Relaxed structures: I-4 ZnIn2Se4(100) on Pm-3m BaZrO3(100)

1 cell of ZnIn2Se4(100) on 4 of BaZrO3(100), with [010] along [011]; the film is strained by +4.0% and +2.7% in the plane and −3.9% along its normal. The learned potential PET-MAD placed the film on the substrate, for up to three pairs of terminations. DFT then relaxed up to 6 Å on each side of the interface, with the rest of the substrate held and the rest of the film rigid, and the same atoms of each slab alone.

The interface (20 Ba, 16 In, 60 O, 32 Se, 8 Zn and 20 Zr atoms), relaxed in r2SCAN+rVV10:
156
Lattice="4.1947 4.1947 0 -8.3894 8.3894 0 0 0 57.6" pbc="T T F"
O 0.002 2.095 6.876
O -2.094 4.192 6.877
O 2.101 4.192 6.877
O -4.192 6.289 6.876
Zr -2.099 6.288 6.903
O 0.002 6.289 6.876
Zr 2.095 6.288 6.903
O -6.289 8.387 6.877
O -2.094 8.387 6.877
Zr -6.294 10.483 6.903
O -4.192 10.484 6.876
Zr -2.099 10.483 6.903
Ba -0.002 4.192 8.811
Ba 4.193 4.192 8.811
Ba -4.197 8.387 8.811
Ba -0.002 8.387 8.811
O -2.095 2.096 8.886
O -6.29 6.29 8.886
O -2.095 6.29 8.886
O -6.29 10.485 8.886
O 0.001 2.095 10.997
Zr 2.095 2.096 11.006
O -2.094 4.194 10.998
O 2.1 4.194 10.998
O -4.193 6.289 10.997
Zr -2.1 6.291 11.006
O 0.001 6.289 10.997
Zr 2.095 6.291 11.006
O -6.289 8.388 10.998
O -2.094 8.388 10.998
O -4.193 10.484 10.997
Zr -2.1 10.486 11.006
Ba 0 0 13.081
O -2.097 2.097 13.081
O 2.097 2.097 13.081
Ba -4.195 4.195 13.081
Ba 0 4.195 13.081
O -6.292 6.292 13.081
O -2.097 6.292 13.081
Ba -4.195 8.389 13.081
Zr -2.097 2.097 15.179
O 0 2.097 15.179
Zr 2.097 2.097 15.179
O -2.097 4.195 15.179
O 2.097 4.195 15.179
Zr -6.292 6.292 15.179
O -4.195 6.292 15.179
Zr -2.097 6.292 15.179
O 0 6.292 15.179
O -6.292 8.389 15.179
O -2.097 8.389 15.179
O -4.195 10.487 15.179
Ba 0 0 17.276
O -2.097 2.097 17.276
O 2.097 2.097 17.276
Ba -4.195 4.195 17.276
Ba 0 4.195 17.276
O -6.292 6.292 17.276
O -2.097 6.292 17.276
Ba -4.195 8.389 17.276
Zr -2.097 2.097 19.373
O 0 2.097 19.373
Zr 2.097 2.097 19.373
O -2.097 4.195 19.373
O 2.097 4.195 19.373
Zr -6.292 6.292 19.373
O -4.195 6.292 19.373
Zr -2.097 6.292 19.373
O 0 6.292 19.373
O -6.292 8.389 19.373
O -2.097 8.389 19.373
O -4.195 10.487 19.373
Ba 0.002 4.196 21.442
Ba -8.385 8.389 21.444
Ba -4.191 8.389 21.446
Ba 0.001 8.387 21.442
O -2.11 2.113 21.455
O -6.306 6.316 21.48
O -2.09 6.281 21.462
O -6.257 10.467 21.469
O 0.003 1.941 23.497
O 1.949 4.194 23.544
O -2.238 8.395 23.535
Zr -2.082 2.099 23.594
O -1.937 4.197 23.608
O -4.182 6.136 23.57
Zr -6.275 6.3 23.625
Zr -2.087 6.293 23.607
O 0.011 6.436 23.565
O -6.119 8.39 23.629
Zr -6.282 10.495 23.614
O -4.186 10.65 23.67
Ba 0.043 4.199 25.526
Ba -4.118 8.388 25.545
Ba 0.004 8.358 25.516
Ba 0.004 0.098 25.555
O 1.895 2.141 25.643
O 2.144 6.235 25.634
O -2.061 6.371 25.648
O -2.022 10.39 25.68
Se -4.59 6.275 28.2
Se -4.738 10.508 28.261
In -2.572 10.529 29.548
In -3.081 6.436 30.208
Zn -6.08 10.391 30.164
Se 1.765 4.237 30.995
Se -2.43 4.066 31.099
Se -6.5 8.348 31.314
Se -2.363 8.557 31.407
In -0.293 4.206 32.614
In 3.845 4.237 32.604
Zn -0.227 8.336 32.593
Se -4.487 6.341 33.761
Se -4.574 10.353 33.893
Se -0.142 6.384 34.052
Se -0.368 2.105 34.174
Zn 1.816 2.081 35.336
In -2.413 6.324 35.334
In -2.391 10.493 35.348
Se 1.793 4.254 36.509
Se -2.469 4.068 36.634
Se -6.434 8.481 36.794
Se -2.466 8.397 36.915
In -0.293 4.202 38.089
In 3.879 4.227 38.075
Zn -0.282 8.373 38.078
Se -4.499 6.351 39.251
Se -4.566 10.36 39.376
Se -0.142 6.384 39.535
Se -0.368 2.105 39.656
Zn 1.816 2.081 40.819
In -2.413 6.324 40.817
In -2.391 10.493 40.831
Se 1.793 4.254 41.992
Se -2.469 4.068 42.117
Se -6.434 8.481 42.276
Se -2.466 8.397 42.398
In -0.293 4.202 43.572
In 3.879 4.227 43.558
Zn -0.282 8.373 43.561
Se -4.499 6.351 44.733
Se -4.566 10.36 44.858
Se -0.142 6.384 45.018
Se -0.368 2.105 45.139
Zn 1.849 2.058 46.291
In -2.428 6.34 46.3
In -2.394 10.478 46.312
Se 1.634 4.186 47.491
Se -2.37 4.102 47.596
Se -6.466 8.458 47.79
Se -2.426 8.411 47.913
In -0.435 0.672 48.681
Zn -0.206 7.821 48.776
In -0.361 4.308 49.348
Se -0.273 6.449 50.643
Se -0.254 2.119 50.692

The strained slab of I-4 ZnIn2Se4(100) alone (16 In, 32 Se and 8 Zn atoms), relaxed in r2SCAN+rVV10:
56
Lattice="4.1947 4.1947 0 -8.3894 8.3894 0 0 0 35.84" pbc="T T F"
Se -4.492 6.228 6.688
Se -4.631 10.477 6.732
In -2.487 10.552 8.009
Zn -5.986 10.368 8.607
In -3.044 6.447 8.691
Se 1.791 4.209 9.458
Se -2.42 4.081 9.576
Se -6.463 8.345 9.795
Se -2.361 8.562 9.885
In -0.264 4.195 11.075
In 3.868 4.233 11.058
Zn -0.223 8.325 11.061
Se -4.473 6.33 12.234
Se -4.556 10.354 12.366
Se -0.126 6.375 12.52
Se -0.353 2.097 12.641
Zn 1.831 2.072 13.804
In -2.397 6.316 13.801
In -2.375 10.485 13.816
Se 1.809 4.245 14.977
Se -2.453 4.059 15.102
Se -6.418 8.473 15.261
Se -2.45 8.389 15.383
In 3.895 4.218 16.543
Zn -0.266 8.364 16.545
In -0.278 4.193 16.557
Se -4.483 6.342 17.718
Se -4.55 10.351 17.843
Se -0.126 6.375 18.003
Se -0.353 2.097 18.124
Zn 1.831 2.072 19.287
In -2.397 6.316 19.284
In -2.375 10.485 19.299
Se 1.809 4.245 20.46
Se -2.453 4.059 20.585
Se -6.418 8.473 20.744
Se -2.45 8.389 20.866
In -0.278 4.193 22.04
In 3.895 4.218 22.026
Zn -0.266 8.364 22.028
Se -4.483 6.342 23.201
Se -4.55 10.351 23.326
Se -0.126 6.375 23.485
Se -0.353 2.097 23.607
Zn 1.864 2.049 24.759
In -2.412 6.332 24.768
In -2.378 10.469 24.78
Se 1.65 4.177 25.959
Se -2.354 4.093 26.064
Se -6.45 8.449 26.258
Se -2.41 8.403 26.381
In -0.419 0.664 27.149
Zn -0.19 7.812 27.244
In -0.346 4.3 27.816
Se -0.257 6.441 29.11
Se -0.239 2.111 29.16

The interface (20 Ba, 16 In, 60 O, 32 Se, 8 Zn and 20 Zr atoms), relaxed in r2SCAN+rVV10:
156
Lattice="4.1947 4.1947 0 -8.3894 8.3894 0 0 0 57.6" pbc="T T F"
O 2.089 2.092 6.963
O -2.106 6.287 6.963
O 2.089 6.287 6.963
O -2.106 10.481 6.963
Ba -4.188 4.197 7.113
Ba 0.007 4.197 7.113
Ba -8.383 8.392 7.113
Ba -4.188 8.392 7.113
Zr -2.097 2.097 9.005
O -0.001 2.091 9.03
Zr 2.098 2.097 9.005
O -2.1 4.192 9.03
O 2.095 4.192 9.03
Zr -6.291 6.291 9.005
O -4.196 6.285 9.03
Zr -2.097 6.291 9.005
O -0.001 6.285 9.03
O -6.294 8.387 9.03
O -2.099 8.387 9.03
O -4.196 10.48 9.03
Ba 0 -0.001 11.178
O 2.097 2.096 11.155
Ba -4.195 4.194 11.178
Ba 0 4.194 11.178
O -2.098 6.291 11.155
O 2.097 6.29 11.155
Ba -4.194 8.389 11.178
O -2.098 10.485 11.155
Zr -2.097 2.097 13.245
O 0 2.097 13.245
Zr 2.097 2.097 13.245
O -2.097 4.195 13.245
O 2.097 4.195 13.245
Zr -6.292 6.292 13.245
O -4.195 6.292 13.245
Zr -2.097 6.292 13.245
O 0 6.292 13.245
O -6.292 8.389 13.245
O -2.097 8.389 13.245
O -4.195 10.487 13.245
Ba 0 0 15.342
O -2.097 2.097 15.342
O 2.097 2.097 15.342
Ba -4.195 4.195 15.342
Ba 0 4.195 15.342
O -6.292 6.292 15.342
O -2.097 6.292 15.342
Ba -4.195 8.389 15.342
Zr -2.097 2.097 17.44
O 0 2.097 17.44
Zr 2.097 2.097 17.44
O -2.097 4.195 17.44
O 2.097 4.195 17.44
Zr -6.292 6.292 17.44
O -4.195 6.292 17.44
Zr -2.097 6.292 17.44
O 0 6.292 17.44
O -6.292 8.389 17.44
O -2.097 8.389 17.44
O -4.195 10.487 17.44
Ba 0 0 19.537
O -2.097 2.097 19.537
O 2.097 2.097 19.537
Ba -4.195 4.195 19.537
Ba 0 4.195 19.537
O -6.292 6.292 19.537
O -2.097 6.292 19.537
Ba -4.195 8.389 19.537
O -0.002 2.099 21.64
Zr 2.099 2.104 21.618
O -2.099 4.189 21.606
O 2.093 4.202 21.584
Zr -6.29 6.29 21.624
O -4.194 6.3 21.615
Zr -2.1 6.287 21.612
O -0.002 6.287 21.642
Zr 2.094 6.292 21.606
O -6.302 8.394 21.646
O -2.084 8.38 21.615
O -4.194 10.48 21.614
O 2.122 2.215 23.732
O -2.124 6.228 23.741
O 2.094 6.282 23.743
O -2.096 10.431 23.726
Ba -0.005 0.006 23.769
Ba 0.001 4.185 23.798
Ba -4.178 8.4 23.774
Ba -0.02 8.386 23.8
O -6.291 8.398 25.426
O -2.115 8.386 25.586
O 0.001 2.08 25.742
Zr 2.098 2.112 25.728
Zr -2.101 6.246 25.727
Zr 2.096 6.274 25.717
Zr -6.294 6.352 25.734
O -2.106 4.182 25.784
O 2.084 4.193 25.786
O -4.202 6.306 25.824
O -0.009 6.296 25.753
O -4.19 10.486 25.826
Se -1.931 8.466 28.084
Se -6.327 8.46 28.282
In -4.11 8.534 29.483
Zn -7.683 8.406 30.181
In -0.629 8.649 30.266
Se 0.122 2.246 30.976
Se 0.125 6.265 31.064
Se -3.951 10.538 31.274
Se -3.981 6.586 31.367
Zn -1.86 6.316 32.55
In -1.945 2.201 32.578
In 2.206 2.233 32.569
Se -1.93 8.523 33.732
Se -6.215 8.35 33.865
Se -1.782 4.378 34.02
Se 2.187 4.294 34.141
In -4.053 4.319 35.302
Zn -8.214 8.464 35.304
In -4.03 8.488 35.316
Se 0.153 2.248 36.477
Se 0.086 6.257 36.602
Se -3.879 10.67 36.761
Se -4.106 6.392 36.883
Zn -1.922 6.367 38.046
In -6.15 10.611 38.043
In -1.933 2.196 38.057
Se -1.944 8.54 39.218
Se -6.206 8.354 39.344
Se -1.782 4.378 39.503
Se 2.187 4.294 39.624
In -4.053 4.319 40.785
Zn -8.214 8.464 40.787
In -4.03 8.488 40.799
Se 0.153 2.248 41.96
Se 0.086 6.257 42.085
Se -3.879 10.67 42.244
Se -4.106 6.392 42.366
In -1.933 2.196 43.54
Zn -1.922 6.367 43.528
In -6.15 10.611 43.526
Se -1.944 8.54 44.701
Se -6.206 8.354 44.826
Se -1.782 4.378 44.986
Se 2.187 4.294 45.107
In -4.067 4.334 46.268
Zn -8.181 8.441 46.259
In -4.034 8.472 46.28
Se -0.006 2.18 47.459
Se 0.185 6.291 47.564
Se -3.911 10.647 47.758
Se -4.065 6.406 47.881
In 2.12 2.861 48.649
Zn -1.846 5.815 48.744
In -2.001 2.303 49.316
Se -1.913 4.444 50.611
Se 2.301 4.308 50.66
